Relaxed structures: P-4m2 Si3Ge(110) [diamond structure (100)] on P4/nmm TmOI(001)

1 cell of Si3Ge(110) on 2 of TmOI(001), with [001] along [110]; the film is strained by −0.4% and −0.9% in the plane and +0.6% along its normal. The learned potential PET-MAD placed the film on the substrate, for up to three pairs of terminations. DFT then relaxed up to 6 Å on each side of the interface, with the rest of the substrate held and the rest of the film rigid, and the same atoms of each slab alone.

The interface (Ge9H4I8O8Si27Tm8), relaxed in r2SCAN+rVV10:
64
Lattice="3.8527 3.8527 0 -3.8527 3.8527 0 0 0 56" pbc="T T F"
I -1.927 3.851 6.519
I 1.925 3.851 6.519
Tm 0.001 1.924 8.439
Tm 0.001 5.777 8.439
O -3.851 3.851 9.555
O 0.001 3.851 9.555
O -1.926 5.778 9.554
O 1.927 5.778 9.554
Tm -1.926 3.853 10.667
Tm 1.926 3.853 10.667
I 0 1.926 12.559
I 0 5.779 12.559
I -1.926 3.853 15.796
I 1.926 3.853 15.796
Tm -0.001 1.929 17.691
Tm -0.001 5.782 17.69
O -0.001 0.002 18.747
O -1.928 1.929 18.747
O 1.926 1.929 18.747
O -0.001 3.856 18.746
Tm -1.928 3.855 19.805
Tm 1.925 3.855 19.802
I -0.004 1.932 21.69
I -0.004 5.781 21.698
Ge -1.945 3.858 24.856
Si 1.126 3.87 24.999
Si 3.318 3.86 25.187
Si -1.884 1.94 26.43
Si -1.813 5.781 26.424
Ge 0.088 1.953 27.855
Si 0.084 5.78 27.871
Si -3.813 3.849 29.24
Si 0.075 3.884 29.257
Ge -1.869 3.865 30.627
Si 1.982 3.866 30.646
Si -1.901 1.928 32.013
Si -1.84 5.804 32.012
Ge 0.057 1.938 33.378
Si 0.055 5.792 33.398
Si -3.827 3.854 34.764
Si 0.086 3.877 34.763
Ge -1.869 3.865 36.13
Si 1.982 3.866 36.15
Si -1.901 1.928 37.516
Si -1.84 5.804 37.515
Ge 0.057 1.938 38.882
Si 0.055 5.792 38.901
Si -3.827 3.854 40.268
Si 0.086 3.877 40.267
Ge -1.869 3.865 41.633
Si 1.982 3.866 41.653
Si -1.89 1.918 43.014
Si -1.849 5.815 43.025
Ge 0.048 1.942 44.403
Si 0.067 5.794 44.385
Si -3.8 3.835 45.771
Si 0.061 3.903 45.772
Si 1.983 3.815 47.096
Ge -1.871 3.966 47.15
H 2.013 4.985 48.007
H -1.837 2.795 48.125
Si 1.945 2.006 48.522
H 0.724 2.005 49.375
H -0.714 5.857 49.41

The strained slab of P-4m2 Si3Ge(110) [diamond structure (100)] alone (Ge9H4Si27), relaxed in r2SCAN+rVV10:
40
Lattice="3.8527 3.8527 0 -3.8527 3.8527 0 0 0 38.4" pbc="T T F"
Ge -1.942 3.861 6.953
Si 1.145 3.869 7.096
Si 3.336 3.868 7.296
Si -1.887 1.942 8.524
Si -1.822 5.785 8.521
Ge 0.081 1.955 9.945
Si 0.079 5.785 9.954
Si -3.813 3.851 11.32
Si 0.076 3.888 11.335
Ge -1.869 3.867 12.699
Si 1.982 3.868 12.719
Si -1.901 1.93 14.086
Si -1.84 5.805 14.085
Ge 0.057 1.94 15.451
Si 0.056 5.794 15.471
Si -3.827 3.856 16.837
Si 0.086 3.879 16.836
Ge -1.869 3.867 18.203
Si 1.982 3.868 18.223
Si -1.901 1.93 19.589
Si -1.84 5.805 19.588
Ge 0.057 1.94 20.954
Si 0.056 5.794 20.974
Si -3.827 3.856 22.341
Si 0.086 3.879 22.34
Ge -1.869 3.867 23.706
Si 1.982 3.868 23.726
Si -1.89 1.92 25.087
Si -1.849 5.817 25.098
Ge 0.048 1.944 26.476
Si 0.067 5.796 26.458
Si -3.8 3.837 27.844
Si 0.061 3.905 27.845
Si 1.984 3.816 29.169
Ge -1.871 3.968 29.223
H 2.013 4.987 30.08
H -1.837 2.797 30.198
Si 1.945 2.007 30.595
H 0.725 2.007 31.448
H -0.713 5.859 31.483
